Computed properties of Rb4In4PoTe3 (Cm)

This crystal was derived from RbInPo (Cmcm; itself a constructed crystal) by replacing 75% of the Po by Te in an ordered pattern.

How was it computed?
Structure relaxed by r2SCAN in the program VASP. Relaxed separately: PBEsol (VASP) and the machine-learned potential PET-MAD-S 1.6.

Computing times, on virtual CPUs of a shared Intel Xeon server
Method | k-points | One run
r2SCAN (VASP) | 4×4×3 | 4.1 min on 6 CPUs
PBEsol (VASP) | 4×4×3 | 4.7 min on 2 CPUs
HSE06 (VASP) | 4×4×4 | 14 min on 16 CPUs
PET-MAD-S 1.6 | n/a | under 1 s on 1 CPU
One run is the wall time to compute the 12-atom cell from scratch, at fixed geometry with those k-points, plus any analysis of its bands, orbitals and charges, which differs between methods. HSE06 (VASP) takes its exact exchange from every second k-point along each axis.

Where are the atoms?
The crystal is monoclinic, Cm (No. 8), with a = 9.068 Å, b = 11.044 Å, c = 9.934 Å, β = 103.2°. Its sites are Rb 4b (0.038, 0.2501, 0.652), 2a (0.713, 0, 0.347), 2a (0.210, 0, 0.342); In 4b (0.140, 0.2501, 0.058), 2a (0.616, 0, 0.945), 2a (0.106, 0, 0.945); Te 4b (0.440, 0.2487, 0.260), 2a (0.810, 0, 0.741); Po 2a (0.310, 0, 0.739).

What is known of its stability?
At 0 K, PET-MAD-S 1.6 finds no imaginary vibration in a supercell of 48 atoms.

What does the calculation predict?
Property | Method and value
Formation energy (eV/atom) | r2SCAN gives −0.810, PBEsol gives −0.608, PET-MAD-S 1.6 gives −0.830
Volume per atom (Å³) | r2SCAN gives 40.36, PBEsol gives 39.02, PET-MAD-S 1.6 gives 39.90
Bulk modulus (GPa) | PET-MAD-S 1.6 gives 21

It has no band gap in r2SCAN. It has none in HSE06 either.